Relaxed point defects in BaSn2O5 (Pnma)

Each is one defect in a periodic cell, named by the atoms that it adds and removes. Nearby atoms may have rearranged, and its site needn't be the most stable one. Unless it was free, the lattice is the bulk crystal's, which may come from another functional.

Sn in place of one O atom (Ba12O59Sn25, charge -2), loosely relaxed in r2SCAN:
96
Lattice="-10.3255 0 0 0 0 -11.3356 0 -12.3064 0" pbc="T T T"
O -5.993 -7.114 -11.093
O -5.993 -3.147 -11.09
O -1.151 -9.086 -10.637
O -1.152 -1.18 -10.638
Sn -6.25 -5.131 -10.536
O -1.121 -5.134 -10.539
Sn -6.241 -9.015 -10.401
Sn -6.238 -1.244 -10.401
O -3.111 -11.284 -10.278
O -3.174 -7.126 -10.334
O -3.174 -3.137 -10.333
Sn -2.917 -9.133 -9.833
Sn -2.929 -5.131 -9.814
Sn -2.915 -1.128 -9.832
Sn -7.354 -11.284 -9.727
Ba -0.266 -11.289 -9.676
Ba -9.867 -7.15 -9.694
Ba -9.873 -3.112 -9.693
O -7.815 -5.129 -9.316
O -4.724 -9.102 -9.054
O -4.863 -5.132 -9.135
O -4.723 -1.161 -9.052
O -7.446 -8.191 -8.968
O -7.448 -2.067 -8.972
O -9.893 -9.272 -7.957
O -9.892 -0.991 -7.958
O -10.026 -5.133 -7.931
O -2.457 -9.305 -7.815
O -2.642 -5.122 -7.764
O -2.456 -0.935 -7.816
Ba -4.644 -11.287 -7.353
Sn -7.985 -9.198 -7.259
Ba -4.82 -7.169 -7.322
Sn -8.105 -5.132 -7.262
Ba -4.82 -3.095 -7.319
Sn -7.985 -1.062 -7.26
O -8.343 -7.155 -6.668
O -8.344 -3.106 -6.67
O -8.28 -11.283 -6.612
Sn -0.958 -9.239 -6.508
O -6.322 -5.131 -6.487
Sn -1.089 -5.129 -6.517
Sn -0.958 -1.02 -6.509
O -6.25 -9.265 -6.365
O -6.251 -0.997 -6.366
O -0.952 -11.282 -6.079
O -0.977 -7.184 -6.086
O -0.978 -3.075 -6.086
O -9.39 -9.212 -5.297
O -9.46 -5.129 -5.334
O -9.393 -1.048 -5.298
Sn -9.239 -7.154 -4.865
O -4.051 -7.234 -4.879
Sn -9.239 -3.103 -4.865
O -4.05 -3.024 -4.879
Sn -9.164 -11.284 -4.807
O -4.05 -11.284 -4.788
O -1.946 -9.237 -4.655
O -2.05 -5.129 -4.675
O -1.945 -1.023 -4.657
Sn -2.199 -11.284 -4.185
Sn -2.239 -7.194 -4.188
Sn -2.239 -3.063 -4.188
Ba -5.548 -5.129 -4.026
Ba -5.636 -9.295 -3.871
Ba -5.636 -0.968 -3.874
O -7.684 -7.093 -3.641
O -7.684 -3.151 -3.64
O -0.302 -11.284 -3.492
O -0.322 -7.136 -3.489
O -0.322 -3.123 -3.489
O -7.721 -11.283 -3.429
O -5.446 -7.162 -2.302
O -5.447 -3.097 -2.3
O -2.503 -11.289 -2.13
O -2.519 -7.172 -2.142
O -2.52 -3.087 -2.141
O -5.566 -11.285 -1.922
Ba -0.418 -9.184 -1.76
Ba -0.416 -1.078 -1.757
Ba -0.474 -5.129 -1.689
Sn -7.396 -7.156 -1.611
Sn -7.396 -3.102 -1.609
Sn -7.602 -11.282 -1.309
O -7.209 -9.144 -1.163
O -7.209 -1.115 -1.15
O -7.097 -5.13 -1.1
O -9.551 -11.283 -0.887
Sn -4.061 -7.16 -0.886
Sn -4.062 -3.101 -0.885
Sn -3.964 -11.285 -0.812
O -9.196 -7.09 -0.846
O -9.197 -3.17 -0.846
O -4.091 -9.213 -0.388
O -4.146 -5.13 -0.433
O -4.095 -1.049 -0.385

Sn in place of one O atom (Ba12O59Sn25, charge +3, atomic moments summing to 0.8 μB), loosely relaxed in r2SCAN:
96
Lattice="-10.3255 0 0 0 0 -11.3356 0 -12.3064 0" pbc="T T T"
Sn -8.959 -9.593 -11.171
O -5.966 -11.291 -10.98
O -6.028 -7.205 -11.001
O -6.189 -3.107 -10.979
O -0.993 -9.194 -10.591
O -1.17 -5.066 -10.569
O -1.186 -1.126 -10.594
Sn -5.977 -9.247 -10.537
Sn -6.273 -5.149 -10.492
Sn -6.278 -1.034 -10.493
O -3.055 -11.28 -10.314
O -3.096 -7.18 -10.332
O -3.268 -3.108 -10.265
Sn -2.828 -9.204 -9.831
Sn -2.955 -5.117 -9.787
Sn -2.981 -1.099 -9.819
Ba -9.858 -3.067 -9.702
O -7.74 -9.179 -9.475
Ba -10.085 -6.962 -9.493
O -7.845 -0.987 -9.279
O -7.825 -5.213 -9.248
Ba -0.29 -11.456 -9.138
O -4.714 -9.217 -9.07
O -4.871 -5.159 -9.104
O -4.87 -1.049 -9.1
O -9.996 -9.156 -7.949
O -10.014 -5.008 -7.859
O -2.458 -9.369 -7.825
O -2.621 -5.172 -7.758
O -10.018 -1.221 -7.829
O -2.53 -0.89 -7.801
Ba -4.698 -11.31 -7.376
Ba -4.752 -7.159 -7.359
Sn -8.123 -9.235 -7.252
Ba -4.785 -3.102 -7.336
Sn -8.087 -5.116 -7.184
Sn -8.084 -1.04 -7.227
O -8.462 -11.292 -6.815
O -8.365 -7.176 -6.727
O -8.266 -3.082 -6.662
O -6.312 -9.262 -6.607
Sn -1.027 -9.214 -6.452
O -6.28 -5.16 -6.476
Sn -1.094 -5.101 -6.483
O -6.289 -0.987 -6.497
Sn -1.082 -1.098 -6.426
O -0.964 -7.169 -6.053
O -0.915 -11.301 -6.036
O -1.006 -3.097 -5.988
O -9.388 -9.232 -5.341
O -9.374 -5.135 -5.292
O -9.398 -1.042 -5.28
Sn -9.249 -11.302 -4.881
O -3.993 -11.293 -4.913
O -4.042 -7.196 -4.916
O -4.014 -3.102 -4.876
Sn -9.243 -7.172 -4.849
Sn -9.216 -3.088 -4.827
O -1.973 -9.231 -4.599
O -1.989 -5.131 -4.62
O -1.969 -1.047 -4.566
Sn -2.211 -11.324 -4.156
Sn -2.248 -7.129 -4.194
Ba -5.541 -9.256 -4.105
Sn -2.234 -3.11 -4.102
Ba -5.517 -1.079 -4.057
Ba -5.573 -5.141 -4.016
O -7.598 -11.312 -3.769
O -7.67 -3.098 -3.587
O -7.739 -7.201 -3.541
O -0.322 -7.172 -3.451
O -0.266 -11.256 -3.407
O -0.304 -3.109 -3.432
O -5.399 -11.299 -2.285
O -5.451 -7.238 -2.264
O -5.484 -3.121 -2.221
O -2.527 -11.355 -2.104
O -2.57 -7.072 -2.138
O -2.509 -3.098 -2.05
Ba -0.966 -9.158 -1.885
Sn -7.323 -11.391 -1.726
Ba -0.4 -5.128 -1.695
Ba -0.442 -1.089 -1.717
Sn -7.341 -7.207 -1.554
Sn -7.402 -3.117 -1.552
O -7.075 -9.267 -0.993
O -7.285 -5.223 -0.996
O -7.191 -1.046 -1.023
O -9.212 -3.09 -0.86
Sn -4.054 -11.346 -0.823
Sn -4.076 -7.129 -0.842
Sn -4.09 -3.101 -0.829
O -9.111 -7.655 -0.629
O -4.094 -9.235 -0.399
O -4.261 -5.13 -0.362
O -4.22 -1.06 -0.36

Sn in place of one O atom (Ba12O59Sn25, charge +5, atomic moments summing to 0.8 μB), loosely relaxed in r2SCAN:
96
Lattice="-10.3255 0 0 0 0 -11.3356 0 -12.3064 0" pbc="T T T"
O -5.977 -11.25 -11.234
O -6.114 -7.183 -11.029
O -6.11 -3.029 -11.022
Sn -6.25 -9.191 -10.537
O -1.169 -9.123 -10.505
Sn -6.269 -5.133 -10.52
O -1.161 -5.141 -10.531
O -1.19 -1.063 -10.539
Sn -6.248 -0.988 -10.549
O -3.278 -7.155 -10.271
O -3.213 -3.066 -10.221
O -3.047 -11.262 -10.076
Sn -2.943 -5.135 -9.766
Sn -2.921 -9.13 -9.695
Ba -9.943 -3.082 -9.672
Sn -2.907 -1.064 -9.651
Ba -10.104 -11.245 -9.616
Ba -9.847 -7.168 -9.638
O -7.869 -0.895 -9.402
O -7.791 -9.311 -9.294
O -7.807 -5.102 -9.276
O -4.867 -9.272 -9.138
O -4.882 -5.091 -9.126
O -4.865 -0.961 -9.121
O -10.014 -9.232 -7.887
O -10.016 -5.101 -7.926
O -10.079 -1.01 -7.871
O -2.672 -9.196 -7.67
O -2.675 -5.101 -7.727
O -2.662 -1.035 -7.606
Sn -8.143 -0.991 -7.368
Ba -4.687 -11.263 -7.303
Ba -4.838 -7.15 -7.332
Ba -4.735 -3.075 -7.334
Sn -8.087 -9.245 -7.231
Sn -8.096 -5.107 -7.228
O -8.34 -7.18 -6.74
O -8.369 -3.021 -6.708
O -6.308 -1.008 -6.745
O -8.357 -11.297 -6.632
Sn -1.079 -9.169 -6.491
Sn -1.088 -5.166 -6.549
O -6.308 -9.277 -6.435
O -6.323 -5.056 -6.423
Sn -1.073 -1.01 -6.409
O -1.006 -11.27 -5.958
O -0.996 -7.167 -6.021
O -0.971 -3.054 -5.981
O -9.445 -5.134 -5.351
O -9.44 -9.207 -5.293
O -9.367 -1.004 -5.17
Sn -9.227 -7.16 -4.856
O -4.062 -7.168 -4.858
Sn -9.28 -3.136 -4.861
Sn -9.28 -11.203 -4.8
O -2.134 -5.113 -4.716
O -2.125 -9.224 -4.649
O -3.972 -2.655 -4.629
O -4.072 -11.641 -4.502
O -1.885 -0.993 -4.39
Ba -6.59 -1.05 -4.338
Sn -2.092 -3.182 -4.172
Sn -2.137 -11.173 -4.132
Sn -2.26 -7.148 -4.125
Ba -5.561 -9.159 -4.001
Ba -5.547 -5.105 -3.971
O -7.654 -7.156 -3.633
O -7.743 -3.227 -3.577
O -7.686 -11.151 -3.463
O -0.327 -7.133 -3.474
O -0.277 -3.191 -3.368
O -0.294 -11.159 -3.331
Sn -3.817 -1.111 -3.14
O -5.423 -7.178 -2.26
O -5.422 -2.842 -2.259
O -2.76 -11.634 -2.114
O -2.502 -7.127 -2.078
O -2.688 -2.636 -2.145
Ba -0.445 -9.076 -1.608
Sn -7.336 -7.153 -1.6
Ba -0.281 -5.188 -1.592
Ba -0.321 -1.051 -1.623
Sn -7.366 -3.066 -1.548
Sn -7.632 -11.213 -1.43
O -7.028 -9.275 -1.157
O -7.055 -5.093 -1.104
O -7.16 -0.9 -1.149
O -9.096 -7.207 -0.799
Sn -4.05 -7.152 -0.841
O -9.133 -3.046 -0.771
O -9.386 -11.182 -0.69
Sn -4.137 -3.072 -0.705
Sn -3.929 -11.266 -0.527
O -4.131 -9.261 -0.439
O -4.187 -5.089 -0.409
O -4.259 -0.978 -0.358

Sn in place of one O atom (Ba12O59Sn25, charge -1, atomic moments summing to 0.6 μB), loosely relaxed in r2SCAN:
96
Lattice="-10.3255 0 0 0 0 -11.3356 0 -12.3064 0" pbc="T T T"
O -6.027 -7.13 -11.115
O -6.026 -3.135 -11.112
O -1.189 -9.11 -10.635
O -1.157 -5.133 -10.553
O -1.19 -1.155 -10.633
Sn -6.277 -5.133 -10.548
Sn -6.3 -9.026 -10.435
Sn -6.301 -1.238 -10.434
O -3.128 -11.285 -10.279
O -3.225 -7.138 -10.306
O -3.224 -3.126 -10.304
Sn -7.529 -11.283 -9.753
Sn -2.962 -9.14 -9.837
Sn -2.955 -5.131 -9.805
Sn -2.962 -1.124 -9.834
Ba -9.898 -7.151 -9.684
Ba -9.9 -3.114 -9.684
Ba -0.356 -11.284 -9.49
O -7.841 -5.131 -9.324
O -4.796 -9.18 -9.081
O -4.893 -5.133 -9.143
O -4.797 -1.082 -9.08
O -7.478 -8.222 -8.972
O -7.482 -2.042 -8.974
O -9.93 -9.231 -7.933
O -10.047 -5.132 -7.921
O -9.931 -1.033 -7.935
O -2.479 -9.331 -7.819
O -2.661 -5.117 -7.754
O -2.479 -0.906 -7.819
Ba -4.846 -7.18 -7.355
Ba -4.848 -3.082 -7.355
Ba -4.658 -11.283 -7.306
Sn -8.117 -5.132 -7.267
Sn -8.019 -9.17 -7.237
Sn -8.02 -1.097 -7.237
O -8.295 -11.286 -6.668
O -8.355 -7.141 -6.661
O -8.357 -3.122 -6.66
Sn -0.991 -9.22 -6.49
O -6.326 -5.131 -6.506
Sn -1.105 -5.129 -6.503
Sn -0.992 -1.039 -6.491
O -6.271 -9.267 -6.373
O -6.271 -0.998 -6.374
O -0.904 -11.282 -6.053
O -0.983 -7.18 -6.058
O -0.984 -3.079 -6.058
O -9.38 -9.209 -5.306
O -9.476 -5.129 -5.318
O -9.383 -1.05 -5.307
Sn -9.176 -11.283 -4.863
O -4.017 -7.235 -4.909
Sn -9.243 -7.147 -4.85
O -4.017 -3.023 -4.909
O -3.994 -11.283 -4.769
Sn -9.243 -3.11 -4.849
O -1.925 -9.244 -4.627
O -2.029 -5.13 -4.635
O -1.925 -1.016 -4.628
Sn -2.226 -7.195 -4.159
Sn -2.226 -3.065 -4.159
Sn -2.148 -11.284 -4.15
Ba -5.522 -5.128 -4.056
Ba -5.567 -9.261 -3.919
Ba -5.567 -0.998 -3.919
O -7.666 -7.077 -3.656
O -7.666 -3.158 -3.653
O -7.666 -11.279 -3.551
O -0.307 -7.163 -3.456
O -0.308 -3.097 -3.456
O -0.229 -11.283 -3.449
O -5.425 -7.15 -2.316
O -5.425 -3.106 -2.314
O -2.415 -11.29 -2.093
O -2.501 -7.199 -2.111
O -2.501 -3.064 -2.111
O -5.483 -11.283 -1.987
Ba -0.33 -9.195 -1.708
Ba -0.431 -5.131 -1.681
Ba -0.331 -1.066 -1.707
Sn -7.37 -7.159 -1.636
Sn -7.369 -3.098 -1.632
Sn -7.476 -11.279 -1.519
O -7.184 -9.185 -1.265
O -7.184 -1.071 -1.252
O -7.104 -5.129 -1.117
Sn -4.065 -7.164 -0.881
Sn -4.064 -3.099 -0.879
Sn -3.914 -11.286 -0.828
O -9.151 -7.125 -0.828
O -9.152 -3.134 -0.827
O -9.277 -11.28 -0.691
O -4.139 -9.229 -0.388
O -4.156 -5.131 -0.422
O -4.139 -1.035 -0.385

Sn in place of one Ba atom (Ba11O60Sn25, charge +2), loosely relaxed in r2SCAN:
96
Lattice="-10.3255 0 0 0 0 -11.3356 0 -12.3064 0" pbc="T T T"
O -6.052 -7.17 -10.983
O -6.052 -3.084 -10.982
O -6.157 -11.28 -10.881
Sn -6.25 -9.196 -10.467
Sn -6.227 -5.127 -10.528
O -1.073 -5.127 -10.546
Sn -6.248 -1.057 -10.467
O -1.067 -9.682 -10.367
O -1.067 -0.574 -10.367
O -2.993 -7.264 -10.335
O -2.992 -2.992 -10.334
O -3.333 -11.281 -10.214
Sn -2.968 -9.28 -9.753
Sn -2.87 -5.129 -9.81
Sn -2.968 -0.975 -9.752
Sn -10.267 -11.281 -9.683
Ba -9.909 -7.225 -9.629
Ba -9.906 -3.031 -9.627
O -7.801 -5.131 -9.307
O -7.802 -9.109 -9.243
O -4.799 -5.13 -9.15
O -7.801 -1.141 -9.244
O -4.871 -9.194 -9.053
O -4.87 -1.062 -9.052
O -10.014 -9.752 -8.043
O -10.037 -5.127 -7.955
O -10.013 -0.498 -8.044
O -2.623 -5.129 -7.763
O -2.595 -9.243 -7.746
O -2.594 -1.009 -7.746
Ba -4.789 -11.281 -7.273
Ba -4.743 -7.153 -7.31
Sn -8.128 -5.128 -7.264
Ba -4.743 -3.106 -7.31
Sn -8.078 -9.302 -7.238
Sn -8.077 -0.95 -7.24
O -8.46 -7.242 -6.839
O -8.458 -3.011 -6.84
O -8.135 -11.28 -6.505
Sn -1.049 -9.294 -6.503
O -6.298 -9.172 -6.45
O -6.359 -5.13 -6.475
Sn -1.075 -5.128 -6.518
O -6.297 -1.083 -6.452
Sn -1.046 -0.962 -6.505
O -0.922 -7.224 -6.104
O -0.922 -3.031 -6.106
O -0.953 -11.281 -5.934
O -9.426 -9.252 -5.404
O -9.351 -5.127 -5.366
O -9.426 -1.003 -5.407
Sn -9.243 -7.188 -4.902
Sn -9.243 -3.065 -4.903
Sn -9.259 -11.283 -4.774
O -4.042 -11.281 -4.808
O -4.021 -7.167 -4.838
O -4.021 -3.087 -4.838
O -1.963 -9.244 -4.617
O -1.923 -5.127 -4.641
O -1.963 -1.012 -4.62
Sn -2.239 -11.283 -4.077
Sn -2.21 -7.2 -4.141
Sn -2.21 -3.054 -4.141
Ba -5.598 -9.244 -3.963
Ba -5.582 -5.128 -3.982
Ba -5.599 -1.012 -3.964
O -7.707 -7.212 -3.618
O -7.708 -3.039 -3.618
O -0.285 -7.205 -3.469
O -0.285 -3.049 -3.47
O -7.892 -11.286 -3.307
O -0.313 -11.281 -3.344
O -5.469 -7.207 -2.222
O -5.468 -3.047 -2.221
O -5.553 -11.282 -2.148
O -2.496 -7.253 -2.074
O -2.496 -3.001 -2.074
O -2.533 -11.287 -2.019
Ba -0.393 -5.127 -1.709
Ba -0.418 -9.214 -1.637
Sn -7.396 -7.174 -1.56
Sn -7.396 -3.076 -1.559
Ba -0.416 -1.04 -1.64
Sn -7.446 -11.278 -1.309
O -7.108 -5.125 -1.079
O -7.219 -9.241 -0.973
O -7.219 -1.011 -0.972
Sn -4.113 -11.282 -0.81
O -9.185 -7.174 -0.78
Sn -4.053 -7.194 -0.826
O -9.184 -3.077 -0.779
Sn -4.053 -3.063 -0.824
O -4.112 -5.128 -0.365
O -4.198 -9.241 -0.321
O -4.198 -1.016 -0.32
O -9.233 -11.28 -0.13

Sn in place of one Ba atom (Ba11O60Sn25, charge +1, atomic moments summing to 0.8 μB), loosely relaxed in r2SCAN:
96
Lattice="-10.3255 0 0 0 0 -11.3356 0 -12.3064 0" pbc="T T T"
O -6.052 -7.171 -10.974
O -6.052 -3.083 -10.974
O -6.157 -11.28 -10.917
Sn -6.253 -9.209 -10.48
Sn -6.228 -5.127 -10.512
O -1.088 -5.129 -10.53
Sn -6.253 -1.043 -10.479
O -1.074 -9.622 -10.439
O -1.073 -0.636 -10.44
O -3.02 -7.251 -10.31
O -3.018 -3.004 -10.309
O -3.304 -11.28 -10.221
Sn -10.194 -11.282 -9.897
Sn -2.882 -5.129 -9.787
Sn -2.948 -9.278 -9.745
Sn -2.948 -0.976 -9.746
Ba -9.905 -7.221 -9.623
Ba -9.904 -3.036 -9.621
O -7.799 -9.106 -9.254
O -7.794 -5.132 -9.281
O -7.798 -1.151 -9.254
O -4.868 -9.207 -9.071
O -4.809 -5.128 -9.127
O -4.867 -1.048 -9.07
O -10.04 -9.44 -7.954
O -10.04 -0.814 -7.956
O -10.036 -5.128 -7.922
O -2.626 -9.231 -7.726
O -2.626 -5.13 -7.74
O -2.626 -1.02 -7.728
Ba -4.809 -11.281 -7.294
Ba -4.765 -7.166 -7.317
Ba -4.765 -3.09 -7.317
Sn -8.114 -9.278 -7.235
Sn -8.121 -5.129 -7.232
Sn -8.116 -0.979 -7.238
O -8.419 -7.207 -6.778
O -8.418 -3.05 -6.778
O -8.244 -11.282 -6.587
Sn -1.065 -9.259 -6.481
O -6.325 -9.2 -6.456
O -6.338 -5.129 -6.461
Sn -1.079 -5.126 -6.487
O -6.326 -1.058 -6.457
Sn -1.064 -0.992 -6.484
O -0.956 -11.279 -5.953
O -0.946 -7.196 -6.048
O -0.946 -3.056 -6.05
O -9.402 -9.237 -5.32
O -9.363 -5.127 -5.33
O -9.402 -1.019 -5.322
Sn -9.237 -7.184 -4.867
Sn -9.237 -3.07 -4.868
Sn -9.257 -11.282 -4.796
O -4.034 -11.281 -4.827
O -4.022 -7.18 -4.845
O -4.022 -3.072 -4.845
O -1.965 -9.234 -4.592
O -1.959 -5.126 -4.614
O -1.963 -1.02 -4.594
Sn -2.232 -11.281 -4.088
Sn -2.217 -7.183 -4.123
Sn -2.216 -3.068 -4.124
Ba -5.599 -9.237 -3.974
Ba -5.562 -5.127 -3.977
Ba -5.599 -1.019 -3.976
O -7.692 -7.185 -3.598
O -7.692 -3.068 -3.597
O -7.814 -11.285 -3.407
O -0.306 -11.28 -3.362
O -0.29 -7.176 -3.445
O -0.29 -3.078 -3.445
O -5.514 -11.281 -2.177
O -5.455 -7.196 -2.218
O -5.454 -3.057 -2.217
O -2.503 -7.224 -2.061
O -2.502 -3.028 -2.061
O -2.527 -11.287 -2.031
Ba -0.419 -9.199 -1.685
Ba -0.392 -5.128 -1.681
Ba -0.416 -1.056 -1.686
Sn -7.382 -7.175 -1.549
Sn -7.381 -3.077 -1.548
Sn -7.424 -11.28 -1.397
O -7.109 -5.126 -1.059
O -7.179 -9.237 -1.008
O -7.179 -1.016 -1.007
Sn -4.098 -11.281 -0.809
O -9.173 -7.179 -0.778
Sn -4.055 -7.189 -0.809
O -9.173 -3.074 -0.777
Sn -4.055 -3.065 -0.808
O -9.258 -11.281 -0.465
O -4.187 -9.239 -0.327
O -4.125 -5.127 -0.345
O -4.188 -1.016 -0.325
